Relaxed structures from a DFT study of Sb at the Σ9 (221)[1-10] symmetric tilt grain boundary in fcc Cu

They can include metastable forms and reference structures, such as a clean host or a free molecule. Learned potentials proposed many of the starting structures, and made any amorphous part.

A periodic cell (Cu159Sb), relaxed in r2SCAN with the first 24 atoms held:
160
Lattice="5.0567 7.5851 0 -5.0567 7.5851 0 0 0 24.3459" pbc="T T T"
Cu 0 0.867 0.545
Cu -2.528 8.452 0.545
Cu 0 8.452 0.545
Cu 2.528 8.452 0.545
Cu -1.264 2.915 1.049
Cu 1.264 2.915 1.049
Cu -1.264 10.5 1.049
Cu 1.264 10.5 1.049
Cu -2.529 5.087 1.557
Cu 0 5.087 1.557
Cu 2.529 5.087 1.557
Cu 0 12.672 1.557
Cu -3.793 8.88 22.789
Cu -1.264 8.88 22.789
Cu 1.264 8.88 22.789
Cu 3.793 8.88 22.789
Cu -2.529 6.708 23.297
Cu 0 6.707 23.297
Cu 2.529 6.708 23.297
Cu 0 14.293 23.297
Cu -1.264 4.66 23.801
Cu 1.264 4.66 23.801
Cu -1.264 12.245 23.801
Cu 1.264 12.245 23.801
Cu -3.789 7.142 2.209
Cu -1.261 7.14 2.205
Cu 1.267 7.141 2.208
Cu 3.796 7.142 2.212
Cu -2.521 9.26 2.849
Cu 0.008 9.259 2.848
Cu 0.007 1.672 2.858
Cu 2.536 9.257 2.857
Cu -1.257 3.808 3.378
Cu 1.271 3.809 3.376
Cu -1.257 11.399 3.376
Cu 1.273 11.395 3.377
Cu -2.519 5.9 3.973
Cu 0.009 5.9 3.972
Cu 2.537 5.907 3.979
Cu 0.01 13.493 3.98
Cu -3.78 7.994 4.612
Cu -1.252 7.987 4.592
Cu 1.277 7.993 4.611
Cu 3.805 7.995 4.623
Cu 0.012 2.538 5.187
Cu -2.519 10.122 5.17
Cu 0.018 10.121 5.169
Cu 2.544 10.124 5.188
Cu -1.25 4.648 5.755
Cu 1.274 4.653 5.75
Cu -1.248 12.237 5.756
Cu 1.285 12.239 5.751
Cu -2.514 6.731 6.378
Cu 0.022 6.73 6.377
Cu 2.548 6.734 6.396
Cu 0.016 14.32 6.396
Cu -1.244 8.816 6.906
Cu -3.793 8.839 6.974
Cu 1.304 8.837 6.973
Cu 3.812 8.845 6.989
Cu 0.008 3.401 7.541
Cu -2.546 11.002 7.502
Cu 0.06 11.001 7.501
Cu 2.56 10.984 7.543
Cu -1.242 5.493 8.161
Cu 1.288 5.486 8.168
Cu -1.24 13.076 8.18
Cu 1.286 13.07 8.169
Cu -2.548 7.524 8.791
Cu 0.067 7.522 8.79
Cu -5.046 7.571 8.803
Cu 2.566 7.568 8.803
Cu -1.238 2.134 9.324
Cu 1.204 2.134 9.334
Cu 1.376 9.713 9.336
Sb -1.238 9.696 9.372
Cu -2.488 4.283 9.949
Cu 0.015 4.285 9.949
Cu 2.52 4.335 10.002
Cu 0.068 11.918 10.002
Cu -3.756 6.339 10.636
Cu -1.237 6.332 10.633
Cu 1.283 6.338 10.637
Cu 3.822 6.331 10.641
Cu 0.022 0.895 11.172
Cu 2.581 8.479 11.174
Cu 0.086 8.473 11.348
Cu -2.541 8.475 11.352
Cu -1.229 2.956 11.625
Cu 1.259 2.979 11.647
Cu 1.338 10.562 11.646
Cu -1.228 10.603 11.729
Cu 2.536 6.698 12.737
Cu 0.026 14.283 12.736
Cu -2.502 6.611 12.755
Cu 0.005 6.612 12.755
Cu -1.248 4.6 13.301
Cu 1.302 4.639 13.296
Cu 1.258 12.223 13.293
Cu -1.248 12.277 13.322
Cu 0.021 2.453 13.744
Cu 2.554 10.036 13.743
Cu -2.512 10.062 13.757
Cu 0.03 10.058 13.758
Cu -3.761 7.996 14.398
Cu -1.247 7.999 14.379
Cu 1.269 7.993 14.399
Cu 3.811 7.992 14.409
Cu -2.51 5.879 15.077
Cu 0.012 5.879 15.077
Cu 2.537 5.904 15.08
Cu 0.023 13.49 15.079
Cu -1.248 3.733 15.6
Cu 1.279 3.745 15.597
Cu -1.248 11.338 15.6
Cu 1.282 11.329 15.595
Cu 0.019 1.649 16.175
Cu -2.51 9.241 16.176
Cu 0.01 9.24 16.177
Cu 2.539 9.233 16.176
Cu -3.776 7.16 16.82
Cu -1.253 7.16 16.811
Cu 1.272 7.16 16.821
Cu 3.805 7.16 16.825
Cu -2.515 5.028 17.394
Cu 0.01 5.028 17.395
Cu 2.539 5.03 17.393
Cu 0.014 12.616 17.392
Cu -1.253 2.914 17.965
Cu 1.276 2.917 17.965
Cu -1.253 10.506 17.966
Cu 1.275 10.502 17.965
Cu 0.011 0.837 18.59
Cu -2.518 8.424 18.589
Cu 0.007 8.423 18.59
Cu 2.536 8.421 18.591
Cu -3.783 6.317 19.172
Cu -1.256 6.318 19.17
Cu 1.273 6.316 19.173
Cu 3.802 6.316 19.173
Cu -2.52 4.187 19.74
Cu 0.008 4.186 19.74
Cu 2.536 4.188 19.74
Cu 0.009 11.773 19.74
Cu -1.259 2.099 20.369
Cu 1.27 2.1 20.369
Cu -1.259 9.686 20.369
Cu 1.269 9.684 20.37
Cu 0.005 0.01 20.97
Cu -2.524 7.596 20.97
Cu 0.005 7.595 20.971
Cu 2.534 7.595 20.971
Cu -1.26 5.46 21.493
Cu 1.268 5.46 21.494
Cu -1.26 13.045 21.494
Cu 1.269 13.045 21.494
Cu 0.002 3.345 22.138
Cu -2.527 10.931 22.138
Cu 0.002 10.931 22.138
Cu 2.53 10.93 22.138

A slab (Cu159Sb), relaxed in r2SCAN with the first 24 atoms held:
160
Lattice="5.0567 7.5851 0 -5.0567 7.5851 0 0 0 36.21" pbc="T T F"
Cu -3.795 8.882 16.549
Cu -1.267 8.882 16.549
Cu 1.262 8.882 16.549
Cu 3.79 8.882 16.549
Cu -2.531 6.708 17.066
Cu -0.002 6.707 17.066
Cu 2.526 6.708 17.066
Cu -0.002 14.293 17.066
Cu -1.267 4.665 17.564
Cu 1.262 4.665 17.564
Cu -1.267 12.25 17.564
Cu 1.262 12.25 17.564
Cu -0.002 0.872 18.65
Cu -2.531 8.457 18.65
Cu -0.002 8.457 18.65
Cu 2.526 8.457 18.65
Cu -1.267 2.915 19.148
Cu 1.262 2.915 19.148
Cu -1.267 10.5 19.148
Cu 1.262 10.5 19.148
Cu -2.531 5.089 19.665
Cu -0.002 5.089 19.665
Cu 2.526 5.089 19.665
Cu -0.002 12.674 19.665
Cu -2.525 6.702 6.482
Cu 0.004 6.701 6.481
Cu 2.532 6.701 6.481
Cu 0.004 14.287 6.482
Cu -1.26 4.63 6.993
Cu 1.268 4.63 6.992
Cu -1.261 12.216 6.992
Cu 1.268 12.216 6.993
Cu 0.004 2.544 7.546
Cu -2.524 10.13 7.546
Cu 0.004 10.13 7.546
Cu 2.532 10.13 7.546
Cu -3.789 8.056 8.108
Cu -1.26 8.056 8.108
Cu 1.268 8.056 8.108
Cu 3.796 8.055 8.108
Cu -2.524 5.919 8.776
Cu 0.004 5.919 8.775
Cu 2.533 5.919 8.775
Cu 0.004 13.504 8.776
Cu -1.261 3.784 9.339
Cu 1.268 3.785 9.339
Cu -1.261 11.37 9.339
Cu 1.268 11.37 9.339
Cu 0.004 1.676 9.928
Cu -2.525 9.261 9.928
Cu 0.004 9.261 9.928
Cu 2.532 9.261 9.928
Cu -3.789 7.175 10.537
Cu -1.261 7.175 10.537
Cu 1.267 7.175 10.537
Cu 3.796 7.175 10.538
Cu -2.527 5.055 11.122
Cu 0.002 5.055 11.122
Cu 2.53 5.055 11.122
Cu 0.002 12.64 11.122
Cu -1.263 2.941 11.712
Cu 1.266 2.941 11.712
Cu -1.263 10.526 11.711
Cu 1.266 10.526 11.712
Cu 0.002 0.848 12.33
Cu -2.527 8.433 12.331
Cu 0.001 8.433 12.331
Cu 2.529 8.433 12.33
Cu -3.791 6.33 12.912
Cu -1.263 6.33 12.912
Cu 1.266 6.33 12.912
Cu 3.794 6.33 12.911
Cu -2.528 4.204 13.488
Cu 0.001 4.204 13.488
Cu 2.529 4.203 13.487
Cu 0.001 11.789 13.487
Cu -1.264 2.109 14.118
Cu 1.265 2.109 14.118
Cu -1.264 9.694 14.117
Cu 1.265 9.694 14.118
Cu 0 0.018 14.721
Cu -2.529 7.603 14.722
Cu 0 7.603 14.722
Cu 2.528 7.603 14.721
Cu -1.265 5.471 15.248
Cu 1.264 5.471 15.247
Cu -1.265 13.056 15.246
Cu 1.263 13.056 15.247
Cu -0.001 3.353 15.891
Cu -2.529 10.938 15.889
Cu -0.001 10.938 15.889
Cu 2.528 10.938 15.891
Cu -3.794 7.145 20.326
Cu -1.266 7.147 20.327
Cu 1.262 7.146 20.326
Cu 3.791 7.145 20.324
Cu -0.002 1.678 20.967
Cu -2.53 9.262 20.967
Cu -0.002 9.262 20.967
Cu 2.527 9.263 20.967
Cu -1.266 3.809 21.493
Cu 1.262 3.809 21.491
Cu -1.266 11.394 21.493
Cu 1.263 11.394 21.49
Cu -2.529 5.902 22.097
Cu -0.003 5.902 22.096
Cu 2.526 5.901 22.096
Cu 0 13.486 22.096
Cu -3.792 7.997 22.729
Cu -1.265 7.997 22.739
Cu 1.262 7.997 22.729
Cu 3.792 7.996 22.727
Cu 0.001 2.535 23.303
Cu -2.529 10.122 23.302
Cu 0 10.122 23.302
Cu 2.527 10.12 23.303
Cu -1.265 4.64 23.882
Cu 1.262 4.64 23.881
Cu -1.266 12.226 23.883
Cu 1.264 12.224 23.881
Cu -2.532 6.73 24.506
Cu 0.002 6.731 24.506
Cu 2.526 6.733 24.5
Cu 0.001 14.318 24.5
Cu -3.792 8.846 25.095
Cu 1.261 8.846 25.095
Cu 3.792 8.845 25.094
Cu -1.266 8.852 25.108
Cu -0.001 3.381 25.674
Cu -2.528 10.964 25.679
Cu -0.001 10.964 25.679
Cu 2.528 10.966 25.674
Cu -1.264 5.469 26.277
Cu 1.273 5.458 26.29
Cu -1.264 13.049 26.282
Cu 1.257 13.043 26.289
Cu -2.527 7.58 26.878
Cu -0.001 7.58 26.877
Cu 2.528 7.571 26.874
Cu 0 15.156 26.875
Cu -1.264 2.124 27.434
Cu 1.258 2.124 27.439
Cu 1.271 9.709 27.439
Cu -1.264 9.727 27.468
Cu -2.525 4.261 28.096
Cu -0.002 4.261 28.097
Cu 2.529 4.257 28.119
Cu 0 11.842 28.12
Cu -3.785 6.341 28.66
Cu -1.263 6.332 28.659
Cu 1.258 6.341 28.659
Cu 3.793 6.339 28.658
Cu -0.004 0.828 29.215
Cu -2.533 8.413 29.231
Cu 0.008 8.414 29.231
Cu 2.536 8.413 29.215
Cu -1.263 2.902 29.722
Cu 1.212 2.909 29.759
Cu 1.32 10.495 29.759
Sb -1.262 10.584 30.187

A slab (Cu160Sb), relaxed in r2SCAN with the first 24 atoms held:
161
Lattice="5.0567 7.5851 0 -5.0567 7.5851 0 0 0 36.21" pbc="T T F"
Cu -3.795 8.882 16.549
Cu -1.267 8.882 16.549
Cu 1.262 8.882 16.549
Cu 3.79 8.882 16.549
Cu -2.531 6.708 17.066
Cu -0.002 6.707 17.066
Cu 2.526 6.708 17.066
Cu -0.002 14.293 17.066
Cu -1.267 4.665 17.564
Cu 1.262 4.665 17.564
Cu -1.267 12.25 17.564
Cu 1.262 12.25 17.564
Cu -0.002 0.872 18.65
Cu -2.531 8.457 18.65
Cu -0.002 8.457 18.65
Cu 2.526 8.457 18.65
Cu -1.267 2.915 19.148
Cu 1.262 2.915 19.148
Cu -1.267 10.5 19.148
Cu 1.262 10.5 19.148
Cu -2.531 5.089 19.665
Cu -0.002 5.089 19.665
Cu 2.526 5.089 19.665
Cu -0.002 12.674 19.665
Sb -3.788 8.837 5.62
Cu -2.506 6.717 6.432
Cu -0.014 14.302 6.431
Cu 0.011 6.699 6.47
Cu 2.526 6.699 6.469
Cu -1.273 4.646 6.992
Cu 1.268 4.623 6.968
Cu -1.248 12.23 6.991
Cu 1.268 12.222 6.996
Cu -0.02 2.548 7.505
Cu -2.502 10.132 7.506
Cu 0.013 10.135 7.545
Cu 2.523 10.135 7.544
Cu 3.789 8.05 8.111
Cu -1.252 8.05 8.111
Cu 1.269 8.054 8.104
Cu -3.788 8.025 8.197
Cu -2.522 5.906 8.771
Cu 0.005 5.909 8.76
Cu 2.531 5.908 8.759
Cu 0.002 13.491 8.77
Cu -1.249 3.772 9.332
Cu 1.267 3.784 9.336
Cu -1.272 11.357 9.332
Cu 1.268 11.37 9.344
Cu 0.003 1.687 9.942
Cu -2.523 9.272 9.943
Cu 0 9.26 9.923
Cu 2.536 9.261 9.922
Cu -3.791 7.17 10.544
Cu -1.265 7.172 10.524
Cu 1.267 7.169 10.531
Cu 3.798 7.172 10.523
Cu -2.524 5.049 11.123
Cu -0.001 5.059 11.119
Cu 2.533 5.059 11.117
Cu -0.001 12.634 11.122
Cu -1.265 2.943 11.72
Cu 1.266 2.948 11.721
Cu -1.26 10.527 11.719
Cu 1.266 10.521 11.704
Cu 0 0.847 12.333
Cu -2.525 8.432 12.333
Cu 0 8.431 12.324
Cu 2.531 8.431 12.324
Cu -3.79 6.328 12.911
Cu -1.265 6.332 12.907
Cu 1.266 6.33 12.911
Cu 3.798 6.332 12.907
Cu -2.531 4.202 13.487
Cu 0 4.207 13.486
Cu 2.531 4.207 13.486
Cu 0.005 11.788 13.487
Cu -1.264 2.109 14.118
Cu 1.264 2.107 14.118
Cu -1.264 9.694 14.119
Cu 1.264 9.692 14.115
Cu 0 0.017 14.723
Cu -2.529 7.602 14.723
Cu -0.001 7.603 14.719
Cu 2.528 7.603 14.719
Cu -1.267 5.471 15.245
Cu 1.263 5.472 15.248
Cu -1.263 13.056 15.244
Cu 1.263 13.056 15.249
Cu 0 3.353 15.89
Cu -2.53 10.938 15.889
Cu -0.001 10.937 15.89
Cu 2.528 10.937 15.89
Cu -3.794 7.145 20.324
Cu -1.266 7.145 20.325
Cu 1.263 7.144 20.322
Cu 3.792 7.145 20.325
Cu -0.002 1.679 20.967
Cu -2.53 9.264 20.967
Cu -0.002 9.263 20.967
Cu 2.527 9.263 20.967
Cu -1.265 3.81 21.492
Cu 1.263 3.81 21.493
Cu -1.266 11.395 21.493
Cu 1.262 11.395 21.493
Cu -2.529 5.901 22.096
Cu 0 5.901 22.096
Cu 2.527 5.901 22.096
Cu 0 13.486 22.096
Cu -3.794 7.996 22.727
Cu -1.265 7.996 22.727
Cu 1.263 7.995 22.726
Cu 3.792 7.996 22.727
Cu 0 2.538 23.302
Cu -2.529 10.123 23.302
Cu 0 10.122 23.302
Cu 2.528 10.122 23.302
Cu -1.265 4.641 23.882
Cu 1.263 4.64 23.884
Cu -1.265 12.226 23.882
Cu 1.263 12.226 23.883
Cu -2.53 6.733 24.502
Cu -0.001 6.733 24.502
Cu 2.527 6.733 24.502
Cu 0 14.319 24.502
Cu -3.793 8.848 25.092
Cu -1.265 8.848 25.092
Cu 1.263 8.848 25.091
Cu 3.792 8.848 25.092
Cu 0 3.382 25.676
Cu -2.528 10.967 25.676
Cu 0 10.967 25.675
Cu 2.529 10.967 25.675
Cu -1.264 5.469 26.285
Cu 1.265 5.469 26.286
Cu -1.263 13.054 26.285
Cu 1.265 13.054 26.286
Cu -2.528 7.577 26.874
Cu 0.001 7.577 26.873
Cu 2.529 7.577 26.874
Cu 0 15.162 26.874
Cu -1.263 2.126 27.438
Cu 1.265 2.126 27.438
Cu -1.263 9.711 27.438
Cu 1.265 9.712 27.437
Cu -2.527 4.263 28.105
Cu 0.001 4.263 28.105
Cu 2.529 4.263 28.105
Cu 0 11.848 28.105
Cu -3.792 6.337 28.668
Cu -1.263 6.337 28.667
Cu 1.265 6.337 28.668
Cu 3.793 6.337 28.668
Cu 0.001 0.837 29.221
Cu -2.528 8.422 29.221
Cu 0.001 8.423 29.22
Cu 2.529 8.422 29.221
Cu -1.264 2.909 29.732
Cu 1.265 2.909 29.732
Cu -1.264 10.494 29.731
Cu 1.265 10.494 29.731

A slab (Cu159Sb), relaxed in r2SCAN with the first 24 atoms held:
160
Lattice="5.0567 7.5851 0 -5.0567 7.5851 0 0 0 36.21" pbc="T T F"
Cu -3.795 8.882 16.549
Cu -1.267 8.882 16.549
Cu 1.262 8.882 16.549
Cu 3.79 8.882 16.549
Cu -2.531 6.708 17.066
Cu -0.002 6.707 17.066
Cu 2.526 6.708 17.066
Cu -0.002 14.293 17.066
Cu -1.267 4.665 17.564
Cu 1.262 4.665 17.564
Cu -1.267 12.25 17.564
Cu 1.262 12.25 17.564
Cu -0.002 0.872 18.65
Cu -2.531 8.457 18.65
Cu -0.002 8.457 18.65
Cu 2.526 8.457 18.65
Cu -1.267 2.915 19.148
Cu 1.262 2.915 19.148
Cu -1.267 10.5 19.148
Cu 1.262 10.5 19.148
Cu -2.531 5.089 19.665
Cu -0.002 5.089 19.665
Cu 2.526 5.089 19.665
Cu -0.002 12.674 19.665
Cu -2.524 6.7 6.48
Cu 0.004 6.7 6.48
Cu 2.533 6.7 6.481
Cu 0.005 14.285 6.481
Cu -1.26 4.629 6.99
Cu 1.268 4.629 6.991
Cu -1.26 12.214 6.991
Cu 1.269 12.214 6.991
Cu 0.005 2.544 7.545
Cu -2.524 10.129 7.545
Cu 0.004 10.129 7.544
Cu 2.533 10.128 7.544
Cu -3.788 8.055 8.107
Cu -1.26 8.055 8.107
Cu 1.268 8.055 8.107
Cu 3.797 8.055 8.107
Cu -2.524 5.918 8.774
Cu 0.005 5.918 8.774
Cu 2.533 5.917 8.775
Cu 0.005 13.503 8.775
Cu -1.26 3.784 9.338
Cu 1.268 3.784 9.338
Cu -1.26 11.368 9.338
Cu 1.268 11.369 9.338
Cu 0.004 1.675 9.927
Cu -2.524 9.26 9.928
Cu 0.004 9.26 9.927
Cu 2.533 9.26 9.926
Cu -3.789 7.174 10.537
Cu -1.261 7.174 10.536
Cu 1.268 7.174 10.537
Cu 3.797 7.174 10.537
Cu -2.526 5.055 11.121
Cu 0.002 5.055 11.12
Cu 2.531 5.054 11.122
Cu 0.002 12.639 11.121
Cu -1.262 2.94 11.71
Cu 1.266 2.941 11.711
Cu -1.262 10.526 11.711
Cu 1.266 10.525 11.71
Cu 0.001 0.848 12.33
Cu -2.527 8.433 12.33
Cu 0.001 8.433 12.33
Cu 2.53 8.433 12.329
Cu -3.791 6.33 12.911
Cu -1.263 6.33 12.911
Cu 1.266 6.33 12.912
Cu 3.795 6.329 12.912
Cu -2.528 4.202 13.486
Cu 0 4.203 13.486
Cu 2.529 4.203 13.488
Cu 0.001 11.788 13.486
Cu -1.264 2.109 14.117
Cu 1.265 2.109 14.117
Cu -1.263 9.694 14.117
Cu 1.265 9.694 14.117
Cu 0 0.018 14.721
Cu -2.528 7.603 14.721
Cu 0 7.603 14.721
Cu 2.528 7.603 14.72
Cu -1.265 5.471 15.246
Cu 1.263 5.471 15.247
Cu -1.264 13.056 15.247
Cu 1.264 13.056 15.247
Cu -0.001 3.353 15.889
Cu -2.53 10.937 15.89
Cu 0 10.938 15.89
Cu 2.528 10.938 15.891
Cu -3.793 7.144 20.325
Cu -1.267 7.144 20.324
Cu 1.262 7.144 20.324
Cu 3.792 7.144 20.323
Cu -0.003 1.676 20.966
Cu -2.529 9.263 20.967
Cu 0.001 9.261 20.967
Cu 2.527 9.262 20.969
Cu -1.266 3.811 21.492
Cu 1.262 3.809 21.49
Cu -1.265 11.393 21.491
Cu 1.263 11.396 21.493
Cu -2.53 5.901 22.108
Cu -0.003 5.901 22.094
Cu 2.527 5.902 22.093
Cu 0 13.486 22.095
Cu -3.791 7.995 22.728
Cu -1.266 7.995 22.728
Cu 1.264 7.995 22.728
Cu 3.793 7.995 22.728
Cu 0 2.536 23.302
Cu -2.528 10.12 23.304
Cu 0 10.12 23.302
Cu 2.529 10.124 23.3
Cu -1.263 4.639 23.89
Cu 1.263 4.64 23.876
Cu -1.264 12.225 23.876
Cu 1.262 12.223 23.89
Cu -2.528 6.737 24.523
Cu 0 6.732 24.498
Cu 2.528 6.732 24.5
Cu 0 14.318 24.498
Cu -3.793 8.839 25.097
Cu -1.265 8.839 25.098
Cu 1.265 8.846 25.091
Cu 3.792 8.847 25.091
Cu 0.006 3.378 25.676
Cu -2.528 10.963 25.668
Cu -0.006 10.962 25.677
Cu 2.528 10.963 25.674
Cu -1.263 5.478 26.288
Cu 1.266 5.469 26.273
Cu -1.264 13.053 26.274
Cu 1.265 13.063 26.289
Cu -2.528 7.593 26.931
Cu 0.006 7.57 26.877
Cu 2.53 7.575 26.874
Cu -0.004 15.154 26.877
Cu -1.255 2.122 27.435
Cu 1.277 2.111 27.436
Cu -1.276 9.695 27.437
Cu 1.258 9.707 27.435
Cu -2.527 4.26 28.074
Cu 0.005 4.263 28.089
Cu 2.529 4.256 28.076
Cu -0.002 11.847 28.089
Cu -3.81 6.306 28.694
Cu -1.242 6.307 28.692
Cu 1.279 6.321 28.664
Cu 3.782 6.32 28.665
Cu -0.03 0.835 29.233
Cu 0.035 8.421 29.233
Cu 2.53 8.428 29.212
Cu -1.273 2.934 29.717
Cu 1.25 2.939 29.715
Cu -1.247 10.526 29.717
Cu 1.276 10.52 29.717
Sb -2.526 8.234 29.981

A slab (Cu159Sb), relaxed in r2SCAN with the first 24 atoms held:
160
Lattice="5.0567 7.5851 0 -5.0567 7.5851 0 0 0 36.21" pbc="T T F"
Cu -3.795 8.882 16.549
Cu -1.267 8.882 16.549
Cu 1.262 8.882 16.549
Cu 3.79 8.882 16.549
Cu -2.531 6.708 17.066
Cu -0.002 6.707 17.066
Cu 2.526 6.708 17.066
Cu -0.002 14.293 17.066
Cu -1.267 4.665 17.564
Cu 1.262 4.665 17.564
Cu -1.267 12.25 17.564
Cu 1.262 12.25 17.564
Cu -0.002 0.872 18.65
Cu -2.531 8.457 18.65
Cu -0.002 8.457 18.65
Cu 2.526 8.457 18.65
Cu -1.267 2.915 19.148
Cu 1.262 2.915 19.148
Cu -1.267 10.5 19.148
Cu 1.262 10.5 19.148
Cu -2.531 5.089 19.665
Cu -0.002 5.089 19.665
Cu 2.526 5.089 19.665
Cu -0.002 12.674 19.665
Cu -2.525 6.7 6.482
Cu 0.004 6.7 6.482
Cu 2.532 6.7 6.481
Cu 0.003 14.285 6.481
Cu -1.261 4.629 6.992
Cu 1.268 4.629 6.992
Cu -1.261 12.214 6.991
Cu 1.267 12.214 6.991
Cu 0.003 2.543 7.544
Cu -2.525 10.128 7.545
Cu 0.003 10.129 7.545
Cu 2.532 10.129 7.545
Cu -3.789 8.055 8.107
Cu -1.261 8.055 8.108
Cu 1.268 8.055 8.107
Cu 3.796 8.055 8.107
Cu -2.525 5.918 8.775
Cu 0.004 5.918 8.775
Cu 2.532 5.918 8.775
Cu 0.004 13.503 8.775
Cu -1.261 3.783 9.338
Cu 1.267 3.783 9.338
Cu -1.261 11.369 9.338
Cu 1.267 11.368 9.338
Cu 0.003 1.675 9.927
Cu -2.525 9.26 9.928
Cu 0.003 9.26 9.928
Cu 2.531 9.26 9.927
Cu -3.79 7.174 10.537
Cu -1.262 7.174 10.538
Cu 1.267 7.174 10.537
Cu 3.795 7.174 10.536
Cu -2.527 5.054 11.121
Cu 0.001 5.054 11.121
Cu 2.53 5.054 11.121
Cu 0.001 12.639 11.121
Cu -1.263 2.94 11.71
Cu 1.265 2.94 11.711
Cu -1.263 10.525 11.71
Cu 1.265 10.525 11.711
Cu 0.001 0.847 12.33
Cu -2.528 8.433 12.33
Cu 0.001 8.433 12.33
Cu 2.529 8.432 12.33
Cu -3.791 6.329 12.911
Cu -1.263 6.329 12.912
Cu 1.265 6.329 12.911
Cu 3.794 6.329 12.91
Cu -2.527 4.203 13.486
Cu 0 4.203 13.487
Cu 2.529 4.203 13.486
Cu 0 11.788 13.486
Cu -1.264 2.108 14.116
Cu 1.264 2.108 14.117
Cu -1.264 9.694 14.116
Cu 1.265 9.693 14.117
Cu -0.001 0.017 14.721
Cu -2.53 7.603 14.721
Cu -0.001 7.603 14.721
Cu 2.528 7.602 14.722
Cu -1.265 5.471 15.247
Cu 1.263 5.471 15.246
Cu -1.265 13.056 15.247
Cu 1.263 13.055 15.246
Cu -0.001 3.353 15.889
Cu -2.529 10.938 15.889
Cu -0.001 10.938 15.888
Cu 2.528 10.938 15.889
Cu -3.793 7.144 20.325
Cu -1.265 7.145 20.326
Cu 1.263 7.145 20.324
Cu 3.792 7.145 20.322
Cu -0.001 1.677 20.968
Cu -2.53 9.264 20.967
Cu -0.001 9.264 20.966
Cu 2.527 9.262 20.967
Cu -1.266 3.811 21.491
Cu 1.263 3.811 21.491
Cu -1.266 11.395 21.502
Cu 1.262 11.396 21.49
Cu -2.53 5.903 22.096
Cu 0.001 5.903 22.097
Cu 2.53 5.904 22.101
Cu -0.003 13.489 22.1
Cu -3.795 7.997 22.733
Cu -1.265 8 22.726
Cu 1.265 7.997 22.733
Cu 3.792 7.997 22.734
Cu -0.001 2.538 23.303
Cu -2.53 10.122 23.307
Cu 0.003 10.123 23.306
Cu 2.529 10.124 23.303
Cu -1.264 4.645 23.883
Cu 1.262 4.643 23.879
Cu -1.264 12.23 23.898
Cu 1.267 12.228 23.879
Cu -2.526 6.739 24.501
Cu -0.002 6.74 24.501
Cu 2.528 6.734 24.513
Cu 0 14.318 24.514
Cu -3.799 8.849 25.101
Cu 1.269 8.85 25.1
Cu 3.792 8.844 25.1
Cu -1.265 8.85 25.092
Cu -0.004 3.385 25.674
Cu -2.532 10.976 25.677
Cu 0.003 10.976 25.675
Cu 2.533 10.97 25.674
Cu -1.262 5.478 26.281
Cu 1.258 5.477 26.279
Cu -1.263 13.076 26.314
Cu 1.274 13.063 26.278
Cu -2.53 7.587 26.877
Cu 0.004 7.587 26.876
Cu 2.54 7.571 26.898
Cu 5.048 7.571 26.898
Cu -1.264 2.123 27.44
Cu 1.261 2.128 27.444
Cu -1.262 9.725 27.43
Cu 1.27 9.714 27.443
Cu -2.516 4.265 28.089
Cu -0.007 4.265 28.09
Cu 2.51 4.256 28.079
Cu 0.024 11.842 28.079
Cu -3.757 6.348 28.687
Cu -1.262 6.348 28.665
Cu 1.233 6.348 28.688
Cu -2.512 8.454 29.217
Cu -0.013 8.454 29.217
Cu 0.021 0.872 29.25
Cu 2.511 8.457 29.25
Sb 3.795 6.164 29.431
Cu -1.262 2.944 29.73
Cu 1.259 2.929 29.736
Cu -1.261 10.526 29.738
Cu 1.274 10.514 29.735
